Relaxed structures: amorphous SiO2/HfO2 with an oxide layer of 75% Gd and 25% Sc

Each slab has the added oxide between SiO2 below and HfO2 above. Learned potentials melted, quenched and relaxed it. DFT then relaxed only its middle, for up to 12 steps.

A slab (Gd6Hf24O108Sc2Si24), relaxed in r2SCAN:
164
Lattice="10.5 0 0 0 10.5 0 0 0 29" pbc="T T F"
O 0.8 4.905 5.182
O 2.121 7.28 5.166
O 0.813 2.128 5.527
O 10.127 7.461 5.537
O 3.674 9.359 5.471
O 4.831 1.484 5.576
O 3.021 3.514 5.643
Si 0.868 6.426 5.75
O 6.137 9.443 5.806
Si 1.425 3.586 5.931
O 0.05 10.174 5.94
Si 4.831 10.38 6.05
Si 3.241 7.932 6.138
Si 4.372 2.923 6.331
O 5.405 4.219 6.316
O 4.287 6.705 6.322
Si 9.913 8.779 6.491
O 6.742 6.724 6.559
Si 0.687 0.964 6.677
O 8.355 8.876 6.721
Si 6.857 8.357 6.803
Si 5.452 5.758 6.929
O 2.126 0.716 7.42
O 1.055 6.288 7.368
O 1.073 3.748 7.506
O 4.603 10.493 7.642
O 2.691 8.242 7.655
O 10.264 1.556 7.901
O 4.023 2.496 7.874
O 0.096 8.623 7.953
Si 3.498 0.993 8.272
Si 1.317 7.613 8.258
O 6.269 8.581 8.288
O 5.309 5.519 8.536
Si 0.381 2.865 8.66
O 9.68 3.876 9.104
O 6.522 0.404 9.653
Si 6.221 9.283 9.727
O 1.259 7.037 9.764
O 3.483 0.815 9.857
O 1.284 2.578 9.944
Si 4.958 5.445 10.107
O 7.691 2.74 10.228
O 4.756 9.09 10.397
Si 8.893 3.801 10.491
O 3.523 6.066 10.453
O 5.029 3.872 10.565
O 7.471 8.706 10.616
Si 7.186 1.333 10.775
O 8.341 5.247 10.932
O 2.058 9.455 10.874
Si 2.003 6.213 10.95
Si 3.567 10.103 10.952
O 5.985 6.232 11.111
O 1.445 4.776 11.383
O 10.023 8.854 11.444
Si 1.003 3.184 11.457
O 8.313 0.492 11.587
O 9.867 3.24 11.646
Si 8.496 9.334 11.721
O 6.076 1.756 11.946
Si 5.422 3.261 12.002
Si 7.197 5.633 12.011
Si 1.061 8.804 11.977
O 1.76 7.273 12.213
O 1.627 2.253 12.534
O 3.878 10.498 12.455
O 6.63 4.177 12.649
O 4.17 3.307 12.998
O 7.983 9.081 13.202
O 7.691 6.313 13.363
O 1.196 9.345 13.48
O 3.45 5.815 13.913
Gd 2.774 1.166 13.986
Gd 6.988 0.564 14.135
Si 3.798 4.302 14.29
Hf 2.778 7.709 14.441
Sc 7.569 7.868 14.85
O 9.111 0.49 14.911
O 4.873 1.15 15.036
O 2.641 3.419 14.997
Gd 7.377 4.521 15.041
O 5.125 4.199 15.234
O 6.223 9.319 15.172
O 2.81 9.707 15.246
O 1.246 7.201 15.371
O 7.297 2.294 15.614
O 9.471 4.041 15.642
Gd 0.353 9.591 15.722
O 0.844 1.583 15.833
O 4.193 7.7 15.878
O 6.933 6.391 16.008
O 9.263 7.974 15.976
Hf 9.312 1.979 16.178
Sc 10.378 5.942 16.219
Hf 4.581 9.814 16.236
Hf 5.242 2.483 16.709
Hf 1.902 2.978 16.849
O 3.362 1.464 17.046
Gd 5.097 6.061 17.157
O 5.855 0.589 17.341
O 1.056 4.732 17.325
O 6.505 4.014 17.436
O 3.74 4.136 17.357
O 9.654 0.139 17.494
O 9.495 6.084 18.008
O 0.799 8.363 18.035
O 3.437 9.568 18.033
O 10.119 2.659 18.133
Gd 8.98 8.216 18.247
O 6.836 8.726 18.189
O 3.299 6.62 18.644
O 2.183 2.718 18.946
Hf 3.354 1.005 19.041
O 4.966 2.36 18.968
Hf 10.2 4.534 18.998
O 7.821 1.79 19.128
Hf 2.395 8.315 19.071
Hf 6.649 10.448 19.069
Hf 9.94 0.932 19.249
Hf 3.188 4.538 19.254
Hf 6.694 3.487 19.358
O 1.422 0.106 19.713
O 8.344 4.628 19.811
O 5.087 4.919 19.783
O 8.594 10.033 19.829
O 1.349 5.176 19.891
O 4.85 10.389 19.913
O 3.152 3.592 21.435
O 6.649 3.594 21.437
O 10.151 3.589 21.439
O 10.15 8.838 21.45
O 3.151 8.84 21.451
O 6.65 8.842 21.451
O 3.152 0.867 21.638
O 6.654 0.867 21.641
O 10.152 0.861 21.643
O 3.151 6.119 21.636
O 6.657 6.119 21.641
O 10.154 6.117 21.637
Hf 1.402 5.004 21.921
Hf 4.903 5.006 21.921
Hf 8.404 5.004 21.924
Hf 1.403 10.252 21.934
Hf 4.902 10.254 21.934
Hf 8.401 10.252 21.936
Hf 3.153 2.343 23.02
Hf 6.653 2.342 23.022
Hf 10.153 2.338 23.023
Hf 3.153 7.585 23.03
Hf 6.654 7.587 23.032
Hf 10.154 7.585 23.03
O 1.405 3.633 23.392
O 4.899 3.635 23.392
O 8.398 3.631 23.394
O 1.403 8.88 23.406
O 4.901 8.88 23.406
O 8.398 8.879 23.408
O 1.403 1.194 23.453
O 4.903 1.195 23.451
O 8.403 1.193 23.456
O 1.402 6.438 23.452
O 4.902 6.439 23.45
O 8.408 6.438 23.455

A slab (Gd6Hf24O108Sc2Si24), relaxed in r2SCAN:
164
Lattice="10.5 0 0 0 10.5 0 0 0 29" pbc="T T F"
O 8.537 1.519 5.194
O 7.627 9.33 5.231
O 7.318 6.586 5.296
O 9.685 7.836 5.426
O 0.241 3.421 5.537
O 8.149 4.062 5.469
O 1.026 5.926 5.701
O 5.529 4.662 5.841
Si 7.677 0.293 5.925
Si 9.214 2.897 5.853
Si 8.112 7.9 5.861
Si 7.079 5.138 6.031
O 2.837 4.144 6.088
Si 1.261 4.443 6.338
Si 0.442 7.311 6.279
O 6.146 0.677 6.359
O 1.574 8.473 6.545
Si 4.309 4.074 6.767
O 4.557 2.524 7.079
O 8.451 0.153 7.343
O 9.367 2.627 7.451
O 7.882 7.853 7.482
O 7.405 5.312 7.623
Si 5.653 1.527 7.678
O 10.353 6.924 7.73
O 3.285 7.091 7.843
Si 2.449 8.462 7.929
O 0.984 4.418 7.958
Si 8.473 1.536 8.211
O 4.376 4.827 8.201
O 7.002 2.208 8.281
O 3.362 9.729 8.276
Si 7.291 6.694 8.471
O 5.745 7.101 8.619
Si 4.351 6.326 8.777
O 5.203 0.698 8.935
O 1.431 8.335 9.221
Si 0.363 7.127 9.284
Si 3.867 0.089 9.543
O 9.114 1.168 9.641
Si 1.148 4.257 9.551
O 7.775 6.401 9.945
O 2.807 1.212 9.997
O 0.956 5.809 9.981
O 10.478 3.345 10.14
O 2.559 3.765 10.145
O 3.914 6.478 10.34
O 9.873 7.587 10.55
O 4.353 9.659 10.741
Si 9.632 2.147 10.813
Si 3.2 2.5 10.956
Si 8.654 6.683 11.235
O 4.753 2.518 11.262
O 8.311 2.785 11.508
O 10.48 1.395 11.922
O 9.068 5.284 11.884
Si 3.881 6.73 11.95
Si 5.118 9.512 12.148
O 6.757 9.755 12.064
O 1.817 10.167 12.34
O 2.391 2.337 12.395
O 8.037 7.517 12.433
O 4.825 7.959 12.485
Gd 0.711 8.428 12.509
Si 8.408 3.978 12.615
O 2.431 6.978 12.62
O 4.544 5.452 12.665
Si 1.334 1.122 12.788
Sc 5.659 1.975 12.995
O 6.798 4.077 13.004
O 4.672 0.115 13.248
Si 7.746 8.985 13.154
O 9.226 9.586 13.364
Si 5.48 4.777 13.783
O 9.211 3.606 13.915
O 4.699 3.391 14.164
O 1.169 1.268 14.389
O 6.891 8.677 14.492
O 6.676 1.43 14.593
O 0.937 8.294 14.618
O 6.056 5.707 14.931
Gd 2.63 7.087 15.148
Gd 2.711 2.844 15.194
Gd 10.261 10.044 15.409
Gd 7.865 3.048 15.522
Gd 5.389 10.235 15.466
O 3.03 4.982 15.846
Sc 7.563 6.947 15.769
O 3.938 8.556 15.975
O 3.951 1.357 16.071
O 9.186 1.435 16.113
O 8.92 8.499 16.249
O 8.461 5.153 16.321
O 2.244 6.962 17.537
O 2.444 3.021 17.608
O 7.289 7.236 17.686
O 4.94 3.422 17.843
Hf 3.558 5.003 17.773
O 5.168 10.15 17.79
O 10.415 10.191 17.82
O 10.307 3.317 17.919
O 4.757 6.643 17.948
O 2.61 10.268 17.914
Hf 3.653 8.473 18.017
Hf 3.769 1.469 18.076
Hf 9.242 1.473 18.057
O 7.744 2.895 18.117
O 9.98 6.731 18.139
Hf 9.05 4.912 18.197
Hf 8.901 8.547 18.26
O 7.901 0.022 18.428
O 2.251 5.023 19.312
Hf 1.212 3.235 19.383
Hf 6.201 3.445 19.372
O 7.464 5.112 19.398
Hf 1.088 6.781 19.358
Hf 6.222 6.768 19.368
Hf 1.234 10.226 19.422
Hf 6.285 10.066 19.455
O 2.273 8.442 19.607
O 2.375 1.533 19.665
O 5.292 1.509 19.724
O 10.307 1.489 19.848
O 7.474 8.424 19.777
O 4.936 8.499 19.799
O 10.321 4.943 19.921
O 4.995 5.013 19.904
O 10.284 8.575 19.873
O 0.947 3.25 21.526
O 6.194 3.255 21.505
O 0.945 6.754 21.529
O 6.192 6.759 21.508
O 0.946 10.257 21.527
O 6.192 10.265 21.504
O 3.665 3.257 21.709
O 8.919 3.252 21.713
O 3.663 6.758 21.705
O 8.92 6.755 21.716
O 3.663 10.258 21.707
O 8.919 10.254 21.711
Hf 4.782 1.508 21.988
Hf 10.037 1.503 22.008
Hf 4.781 5.008 21.989
Hf 10.034 5.003 22.011
Hf 4.78 8.51 21.986
Hf 10.035 8.506 22.01
Hf 2.201 3.254 23.108
Hf 7.442 3.253 23.094
Hf 2.201 6.756 23.108
Hf 7.442 6.756 23.095
Hf 2.201 10.256 23.109
Hf 7.442 10.257 23.093
O 0.906 1.507 23.485
O 3.35 1.505 23.525
O 6.15 1.512 23.465
O 8.592 1.502 23.527
O 0.904 5.005 23.485
O 3.349 5.007 23.523
O 6.149 5.01 23.462
O 8.588 5.003 23.526
O 0.905 8.507 23.485
O 3.35 8.506 23.524
O 6.15 8.515 23.458
O 8.59 8.506 23.528

A slab (Gd6Hf24O108Sc2Si24), relaxed in r2SCAN:
164
Lattice="10.5 0 0 0 10.5 0 0 0 29" pbc="T T F"
O 0.289 7.352 5.248
O 8.168 8.371 5.247
O 7.539 0.433 5.407
O 5.524 9.154 5.378
O 8.546 5.795 5.456
O 2.95 8.216 5.453
O 7.878 3.098 5.782
Si 9.219 7.242 5.781
Si 7.068 9.426 5.848
O 3.415 0.221 6.109
Si 4.06 9.236 6.108
O 9.895 1.526 6.175
O 10.325 4.081 6.153
Si 1.636 7.568 6.175
Si 8.265 1.59 6.284
O 1.94 2.366 6.302
Si 8.732 4.411 6.275
Si 0.412 2.685 6.718
O 2.099 6.208 6.947
Si 2.875 1.327 7.152
O 9.375 7.399 7.399
O 1.203 8.597 7.364
O 7.112 9.356 7.48
O 4.313 8.902 7.659
O 4.19 2.051 7.798
O 8.316 4.594 7.819
O 7.849 1.303 7.862
O 9.588 9.929 8.112
Si 10.303 8.498 8.162
O 1.874 0.763 8.342
O 0.317 2.795 8.347
O 5.764 4.244 8.348
O 3.12 4.274 8.373
Si 2.657 5.803 8.422
Si 8.041 10.284 8.448
Si 4.426 3.384 8.701
O 3.954 6.67 8.878
Si 7.223 4.507 8.982
Si 4.279 8.214 9.079
Si 1.097 1.824 9.432
O 1.453 5.957 9.52
O 7.365 5.95 9.733
O 10.435 8.103 9.699
O 5.652 8.355 9.88
O 3.038 8.758 9.949
O 7.633 10.012 9.97
O 7.54 3.4 10.133
O 4.592 3.033 10.257
O 2.115 2.609 10.446
O 0.062 1.237 10.535
Si 0.533 6.846 10.509
Si 6.74 8.99 10.86
O 9.739 6.064 11.096
Si 8.123 6.232 11.133
Si 3.377 3.097 11.349
O 7.662 7.752 11.536
Si 2.786 8.399 11.502
O 1.431 7.501 11.698
Si 7.634 3.429 11.754
O 3.334 4.547 12.034
Si 9.961 1.344 12.08
O 8.985 2.671 12.18
O 7.59 5.056 12.168
O 6.167 9.711 12.168
O 2.695 9.821 12.245
O 4 7.669 12.289
O 9.285 10.416 12.33
O 3.842 2.043 12.537
O 6.391 2.749 12.514
O 0.448 1.484 13.399
Gd 4.553 5.767 13.369
Sc 4.427 9.552 13.413
Si 5.132 2.368 13.475
Gd 7.953 9.347 13.667
Gd 1.028 9.79 13.809
O 9.861 8.376 14.046
O 5.431 1 14.335
O 4.95 3.619 14.498
O 5.512 7.807 14.523
O 3.09 9.487 14.791
O 8.163 0.491 15.096
O 3.564 5.805 15.302
Gd 9.909 1.846 15.585
O 7.841 7.981 15.585
O 6.7 5.581 15.7
O 1.147 7.229 15.745
Si 6.444 7.221 15.765
O 0.325 10.044 15.923
Hf 6.602 1.336 16.006
O 7.926 2.926 15.982
Hf 9.858 8.1 16.038
O 10.287 4.248 16.142
Sc 1.609 5.377 16.193
Gd 3.397 8.034 16.327
Hf 4.808 4.407 16.519
Hf 8.476 4.654 16.897
O 5.487 2.655 17.145
O 5.585 7.473 17.123
O 2.942 4.158 17.226
O 6.123 10.491 17.309
O 9.258 6.498 17.476
O 2.01 1.24 17.562
O 9.785 1.375 17.742
O 9.45 9.031 17.784
O 2.445 6.501 17.878
O 2.387 9.169 17.898
Hf 0.648 10.228 18.025
O 5.807 5.053 18.169
O 8.406 3.688 18.642
Hf 2.495 4.858 19.177
Hf 5.881 6.913 19.193
Hf 6.014 10.072 19.205
Hf 2.629 1.806 19.268
O 1.051 3.383 19.266
Hf 9.203 7.629 19.252
O 4.577 8.55 19.33
O 7.309 8.52 19.259
Hf 9.793 2.43 19.366
Gd 6.053 3.059 19.361
Hf 2.393 7.853 19.426
O 3.849 3.407 19.545
O 0.554 8.661 19.571
O 4.365 0.798 19.783
O 7.453 0.995 19.796
O 0.768 0.866 19.852
O 0.987 6.108 19.878
O 4.03 6.115 19.891
O 7.717 6.163 19.857
O 2.465 2.13 21.463
O 5.961 2.127 21.462
O 9.464 2.125 21.462
O 2.457 7.378 21.458
O 5.964 7.376 21.46
O 9.466 7.375 21.46
O 9.464 4.847 21.649
O 2.463 4.852 21.653
O 5.964 4.85 21.653
O 2.464 10.104 21.654
O 5.963 10.1 21.652
O 9.464 10.1 21.651
Hf 0.715 0.72 21.945
Hf 4.215 0.721 21.946
Hf 7.714 0.718 21.944
Hf 0.713 5.97 21.942
Hf 4.213 5.968 21.941
Hf 7.715 5.967 21.942
Hf 2.463 3.384 23.046
Hf 5.963 3.382 23.045
Hf 9.464 3.383 23.044
Hf 2.462 8.632 23.042
Hf 5.963 8.633 23.041
Hf 9.464 8.632 23.043
O 0.714 2.092 23.417
O 4.214 2.093 23.418
O 7.713 2.091 23.414
O 0.713 7.341 23.416
O 4.21 7.343 23.409
O 7.715 7.341 23.412
O 0.711 4.534 23.471
O 4.213 4.534 23.471
O 7.715 4.533 23.472
O 0.712 9.783 23.472
O 4.214 9.783 23.471
O 7.713 9.782 23.471

A slab (Gd6Hf24O108Sc2Si24), relaxed in r2SCAN:
164
Lattice="10.5 0 0 0 10.5 0 0 0 29" pbc="T T F"
O 8.62 4.161 5.117
O 5.714 4.137 5.309
O 0.747 5.16 5.275
O 2.702 7.331 5.402
O 5.277 7.773 5.588
O 3.892 2.138 5.737
O 7.341 6.293 5.726
Si 7.195 4.681 5.787
Si 10.064 4.243 5.936
O 3.81 9.864 5.914
O 3.202 4.806 6.025
Si 2.022 5.938 5.992
Si 4.367 3.67 6.159
Si 3.845 8.242 6.156
O 0.061 2.708 6.285
Si 6.628 7.547 6.442
O 7.486 8.92 6.375
O 9.301 0.423 6.555
Si 3.911 0.792 6.695
Si 8.727 9.537 7.206
O 7.202 4.192 7.325
O 9.757 8.275 7.288
Si 9.943 1.676 7.41
O 9.688 4.899 7.388
O 1.394 6.51 7.374
O 2.667 0.768 7.705
O 5.21 1.019 7.691
O 4.679 3.568 7.749
O 3.847 7.892 7.76
O 6.277 7.185 8.009
Si 0.535 7.675 8.095
Si 8.517 4.153 8.245
O 1.433 8.998 8.338
O 8.979 2.593 8.361
O 0.371 0.977 8.541
Si 1.675 0.043 8.742
Si 5.148 2.332 8.677
O 8.257 10.079 8.656
Si 4.896 7.31 8.867
O 0.172 6.964 9.456
O 6.54 2.37 9.575
O 8.311 4.954 9.644
O 5.718 8.623 9.718
O 8.209 7.624 9.825
Si 7.376 9.032 9.765
O 4.248 6.271 9.891
O 4.261 2.231 10.075
O 1.877 0.163 10.335
Si 8.32 6.231 10.657
Si 5.668 2.166 10.983
Si 0.622 6.933 10.986
O 1.897 5.943 11.157
O 7.67 9.751 11.188
Si 3.51 5.973 11.323
O 1.036 8.413 11.41
O 9.783 6.136 11.545
Si 1.766 9.845 11.731
O 5.736 0.781 11.784
O 7.206 6.24 11.803
O 6.035 3.319 12.034
O 3.35 9.623 12.019
O 3.874 4.618 12.053
O 3.879 7.104 12.438
Si 6.721 10.178 12.435
O 5.779 8.868 12.824
Si 4.177 8.637 12.948
O 1.001 10.434 13.018
O 9.569 2.944 13.111
Si 4.991 3.968 13.103
Sc 10.362 4.607 13.257
O 7.558 0.137 13.707
Gd 9.604 0.956 13.67
Hf 7.07 6.605 13.786
O 0.687 6.859 13.752
O 8.669 8.11 13.793
O 5.663 5.209 13.905
O 4.24 2.932 14.024
O 1.483 4.255 14.25
O 8.88 5.724 14.427
Si 9.78 7.147 14.478
O 3.613 8.626 14.46
Gd 2.704 6.2 14.607
O 6.329 7.695 15.249
Gd 2.71 2.884 15.519
O 9.927 0.222 15.736
Gd 1.409 9.44 15.696
Gd 8.035 9.212 15.861
O 10.022 7.701 15.977
O 2.734 0.623 16.076
O 3.312 4.895 16.146
Sc 4.813 8.842 16.222
O 2.393 7.424 16.445
O 6.204 10.3 16.352
O 1.174 2.157 17.709
O 4.853 7.366 17.727
O 7.855 7.522 17.735
O 4.627 1.972 17.833
O 8.143 2.024 17.794
Gd 9.773 6.116 17.816
O 7.972 4.837 17.851
O 1.222 5.022 17.873
Hf 3.063 5.97 17.877
O 4.314 9.86 17.939
O 1.123 9.973 17.873
O 8.316 10.074 17.942
Hf 6.434 0.895 18.101
Hf 9.922 0.947 18.108
O 4.826 4.865 18.1
Hf 2.872 0.869 18.165
Hf 6.427 6.122 18.364
O 2.749 7.596 19.274
O 9.989 7.702 19.3
Hf 4.64 3.404 19.441
Hf 8.164 3.487 19.378
Hf 1.147 3.602 19.357
Hf 8.14 8.722 19.407
O 9.934 2.376 19.53
Hf 4.57 8.627 19.459
Hf 1.144 8.811 19.517
O 2.852 2.372 19.588
O 6.412 2.369 19.6
O 6.366 10.113 19.724
O 2.914 4.883 19.816
O 9.87 4.857 19.826
O 6.374 7.579 19.795
O 2.845 10.127 19.916
O 9.951 10.207 19.87
O 6.504 4.873 19.957
O 1.149 3.726 21.517
O 4.648 3.731 21.514
O 8.156 3.725 21.516
O 1.153 8.975 21.524
O 4.652 8.979 21.522
O 8.161 8.974 21.525
O 1.148 1.003 21.719
O 4.65 1.005 21.714
O 8.153 1.001 21.718
O 1.151 6.253 21.717
O 4.652 6.257 21.709
O 8.153 6.254 21.714
Hf 2.902 5.143 21.998
Hf 6.401 5.144 21.997
Hf 9.902 5.14 22.002
Hf 2.899 10.391 22.007
Hf 6.4 10.392 22.006
Hf 9.902 10.389 22.01
Hf 1.149 2.48 23.104
Hf 4.649 2.481 23.098
Hf 8.15 2.478 23.102
Hf 1.152 7.726 23.109
Hf 4.654 7.727 23.104
Hf 8.155 7.725 23.108
O 2.9 1.335 23.529
O 6.398 1.334 23.527
O 9.899 1.332 23.532
O 2.899 3.775 23.473
O 6.398 3.774 23.468
O 9.9 3.774 23.478
O 2.905 6.58 23.526
O 6.402 6.581 23.525
O 9.901 6.579 23.53
O 2.901 9.023 23.48
O 6.403 9.023 23.478
O 9.905 9.021 23.487

A slab (Gd6Hf24O108Sc2Si24), relaxed in r2SCAN:
164
Lattice="10.5 0 0 0 10.5 0 0 0 29" pbc="T T F"
O 3.919 6.022 5.25
O 6.755 5.609 5.259
O 9.316 6.219 5.267
O 10.026 8.776 5.266
O 8.464 3.611 5.434
O 1.366 6.71 5.432
O 8.96 0.891 5.648
Si 8.218 5.173 5.833
Si 10.4 7.28 5.834
O 2.693 2.35 5.946
Si 5.292 5.45 5.933
O 5.055 3.831 6
O 0.951 0.298 6.114
Si 9.948 10.167 6.116
Si 2.692 6.386 6.284
Si 8.991 2.382 6.353
O 4.995 1.237 6.641
Si 4.161 2.634 6.618
O 0.071 2.704 6.625
Si 1.38 1.749 6.712
O 3.12 7.67 7.178
O 5.401 6.365 7.3
O 5.299 9.043 7.252
O 2.547 5.173 7.377
O 8.339 5.241 7.452
O 10.437 7.407 7.464
O 9.418 9.768 7.614
O 8.08 2.36 7.707
Si 5.199 0.071 7.767
Si 4.609 7.704 7.835
O 3.86 3.095 8.14
O 1.715 1.569 8.275
O 6.625 0.3 8.474
Si 9.597 8.398 8.464
O 3.906 0.121 8.745
Si 3.162 4.442 8.705
O 8.208 7.57 8.733
Si 8.342 5.941 8.893
Si 7.476 1.58 8.952
Si 2.539 0.742 9.389
O 4.897 7.636 9.424
O 4.304 5.19 9.577
O 6.903 5.685 9.666
O 2.036 4.183 9.806
O 9.49 5.223 9.789
O 10.308 8.348 9.883
O 1.677 10.011 9.939
O 8.73 1.452 10.018
O 6.599 2.465 10.063
Si 5.436 6.226 10.099
O 2.61 1.757 10.655
Si 0.661 9.232 10.911
Si 7.853 2.342 11.126
Si 1.935 3.181 11.077
O 0.329 3.282 11.31
Si 9.764 4.542 11.264
O 8.352 3.766 11.697
O 5.423 6.48 11.695
O 10.047 10.181 11.673
O 1.449 8.486 12.084
O 10.143 5.64 12.326
O 7.773 1.314 12.376
O 2.768 3.544 12.433
Si 8.903 0.096 12.754
O 5.016 2.022 13.053
Si 5.701 6.728 13.275
O 7.788 9.555 13.256
Si 3.585 2.573 13.495
Gd 0.803 6.878 13.61
O 7.278 6.768 13.675
O 9.807 0.85 13.85
O 5.055 8.16 13.774
O 2.634 1.292 13.91
Gd 1.23 10.068 13.888
O 5.098 5.48 14.133
Gd 6.274 0.653 14.177
O 10.161 8.578 14.226
Gd 7.666 4.738 14.633
O 2.676 8.626 14.803
Sc 8.37 8.171 14.866
O 3.672 3.289 14.987
O 9.477 3.618 15.042
O 1.817 5.56 15.138
O 9.477 6.216 15.246
Si 4.221 8.458 15.175
O 6.867 2.523 15.538
Sc 3.726 5.216 15.644
Gd 9.348 1.575 15.832
O 4.956 9.858 15.763
O 7.801 10.276 15.779
O 0.851 0.129 16.124
Hf 0.168 4.828 16.063
Gd 2.679 1.572 16.182
O 4.445 7.146 16.157
O 0.955 2.889 16.506
O 7.159 7.891 16.601
O 6.998 4.97 16.721
Hf 6.58 9.781 17.291
Hf 6.171 3.097 17.37
O 4.381 1.996 17.602
O 4.697 4.807 17.62
Hf 6.027 6.581 17.584
O 9.785 8.562 17.721
O 6.916 1.248 17.887
O 9.86 4.561 17.889
Hf 0.599 9.998 18.033
O 9.779 1.348 18.061
O 1.974 4.781 18.062
O 5.298 8.451 18.222
O 1.922 1.163 18.416
Hf 0.808 3.073 18.55
O 2.163 8.861 18.495
O 7.467 3.315 19.009
O 7.462 6.561 19.064
O 7.565 9.814 19.134
Hf 3.484 4.714 19.346
Hf 8.334 1.33 19.383
Hf 8.685 4.926 19.436
Hf 8.852 8.238 19.396
Hf 3.764 8.464 19.445
Hf 3.609 1.569 19.457
O 4.361 6.534 19.802
O 2.282 3.111 19.904
O 4.786 3.179 19.917
O 10.031 10.019 19.919
O 4.468 10.268 19.937
O 9.843 3.112 19.986
O 9.89 6.562 19.977
O 3.458 1.367 21.559
O 8.709 1.372 21.556
O 3.462 4.867 21.559
O 8.712 4.873 21.558
O 3.464 8.373 21.562
O 8.715 8.365 21.559
O 0.733 1.366 21.752
O 5.983 1.368 21.756
O 0.737 4.867 21.754
O 5.987 4.868 21.753
O 0.742 8.366 21.753
O 5.989 8.366 21.755
Hf 4.869 3.118 22.043
Hf 10.119 3.117 22.04
Hf 4.873 6.617 22.043
Hf 10.121 6.618 22.043
Hf 4.87 10.116 22.044
Hf 10.122 10.115 22.039
Hf 2.204 1.365 23.141
Hf 7.454 1.367 23.141
Hf 2.205 4.865 23.143
Hf 7.456 4.867 23.142
Hf 2.208 8.366 23.144
Hf 7.458 8.366 23.143
O 3.496 3.116 23.511
O 8.746 3.12 23.509
O 3.499 6.614 23.512
O 8.75 6.617 23.515
O 3.499 10.118 23.517
O 8.748 10.119 23.507
O 1.055 3.115 23.569
O 6.306 3.119 23.57
O 1.058 6.617 23.573
O 6.309 6.617 23.572
O 1.057 10.115 23.568
O 6.308 10.116 23.57

A slab (Gd6Hf24O108Sc2Si24), relaxed in r2SCAN:
164
Lattice="10.5 0 0 0 10.5 0 0 0 29" pbc="T T F"
O 10.09 9.16 5.137
O 9.346 1.275 5.221
O 10.116 6.56 5.206
O 9.196 4.045 5.352
O 2.081 8.043 5.446
Si 0.441 7.893 5.718
O 7.469 5.895 5.887
Si 9.2 10.285 5.912
Si 9.087 5.543 5.997
O 4.703 9.292 6.036
O 7.614 9.796 6.009
Si 9.341 2.633 6.141
O 5.853 1.203 6.203
O 4.55 5.86 6.193
Si 3.198 8.731 6.518
Si 6.062 10.117 6.548
O 5.995 3.833 6.664
Si 6.083 5.442 6.66
O 0.166 2.857 7.043
Si 6.465 2.39 7.146
O 8.076 2.392 7.121
O 2.293 9.936 7.112
O 10.027 10.475 7.318
Si 3.392 6.002 7.394
O 0.282 7.858 7.359
O 1.754 5.787 7.461
O 9.614 5.577 7.574
O 3.493 7.612 7.671
Si 1.002 10.329 8.012
O 6.267 6.156 8.103
Si 0.398 6.431 8.17
O 6.15 9.936 8.164
O 3.85 4.76 8.364
O 1.461 1.271 8.593
Si 0.568 2.601 8.585
O 6.029 2.026 8.664
Si 6.214 0.538 9.356
O 9.622 2.312 9.367
O 0.797 9.45 9.381
O 1.153 3.783 9.451
O 7.977 4.774 9.63
Si 6.841 5.851 9.645
Si 4.416 4.199 9.713
O 0.338 6.439 9.732
O 7.746 0.344 9.825
Si 8.845 1.353 10.395
O 3.951 2.896 10.398
O 5.493 5.118 10.389
O 5.128 0.533 10.548
Gd 9.912 4.656 10.526
O 7.195 7.09 10.628
Si 0.127 9.412 10.844
O 9.427 8.379 11.017
O 10.007 0.465 11.144
O 8.069 2.379 11.362
Si 4.279 1.621 11.454
Si 8.319 7.467 11.807
O 2.87 1.124 11.954
O 1.176 9.327 12.07
O 9.05 6.028 12.271
O 5.187 2.201 12.659
O 9.933 3.085 12.896
O 1.268 5.68 12.88
Gd 1.036 1.086 13.002
Si 8.354 2.472 12.975
O 7.767 8.308 13.045
O 7.503 3.742 13.549
O 8.154 1.061 13.654
O 3.707 4.406 13.755
Hf 9.959 5 13.888
Hf 5.557 3.566 14.048
Si 2.256 5.041 14.041
Gd 1.2 8.2 13.959
O 0.099 10.051 14.494
O 10.126 6.943 14.72
O 1.144 4.15 14.814
Gd 7.976 9.657 14.774
O 2.509 6.437 14.92
O 2.219 1.124 14.969
O 5.621 2.349 15.574
O 4.86 7.228 15.566
O 5.947 4.865 15.701
O 9.1 5.078 15.671
O 7.518 7.06 15.653
O 2.702 8.819 15.819
Gd 4.299 0.489 15.861
O 9.629 1.828 15.948
Si 3.317 7.317 16.021
Hf 0.648 0.688 16.113
Si 9.127 6.801 16.071
O 6.113 9.74 16.067
Si 6.133 6.413 16.154
O 9.328 8.529 16.38
Gd 9.692 3.549 17.26
Hf 5.821 3.404 17.354
O 3 6.891 17.543
O 1.233 2.107 17.623
O 4.028 2.134 17.593
O 9.421 6.506 17.729
O 1.034 4.706 17.823
O 6.084 6.628 17.777
O 7.585 4.232 17.904
O 4.317 4.584 17.894
O 0.724 10.126 17.851
O 4.194 10.15 17.877
O 7.979 10.247 17.974
Sc 6.125 9.041 18.139
Hf 2.603 3.509 18.25
Sc 2.608 8.848 18.375
Hf 9.467 8.769 18.357
O 6.191 2.11 18.918
O 0.799 7.89 19.026
O 7.805 7.92 19.132
O 9.528 2.139 19.152
Hf 7.767 5.899 19.193
O 4.431 8.081 19.229
Hf 0.721 5.975 19.312
Hf 4.411 6.162 19.274
Hf 4.327 1.011 19.375
Hf 7.867 1.036 19.437
Hf 0.796 1.056 19.397
O 2.59 2.3 19.797
O 2.591 5.161 19.813
O 9.528 5.093 19.891
O 6.046 5.172 19.938
O 9.647 10.197 19.935
O 2.546 10.264 19.87
O 6.044 10.293 19.873
O 4.332 0.948 21.53
O 0.821 0.953 21.526
O 7.832 0.953 21.527
O 0.816 6.201 21.523
O 4.332 6.198 21.524
O 7.82 6.204 21.526
O 0.821 3.677 21.716
O 4.324 3.672 21.714
O 7.822 3.676 21.718
O 0.827 8.928 21.712
O 4.329 8.925 21.718
O 7.828 8.926 21.723
Hf 2.573 4.791 22.004
Hf 6.073 4.795 22.009
Hf 9.57 4.796 22.007
Hf 2.578 10.044 22.009
Hf 6.08 10.043 22.012
Hf 9.577 10.048 22.009
Hf 0.822 2.211 23.108
Hf 4.325 2.21 23.109
Hf 7.824 2.21 23.109
Hf 0.824 7.461 23.103
Hf 4.326 7.457 23.106
Hf 7.826 7.458 23.11
O 2.574 0.919 23.476
O 6.081 0.92 23.481
O 9.577 0.919 23.483
O 2.573 3.36 23.534
O 6.07 3.361 23.538
O 9.572 3.362 23.536
O 2.574 6.168 23.468
O 6.075 6.168 23.482
O 9.571 6.169 23.478
O 2.574 8.608 23.534
O 6.074 8.61 23.54
O 9.58 8.611 23.536
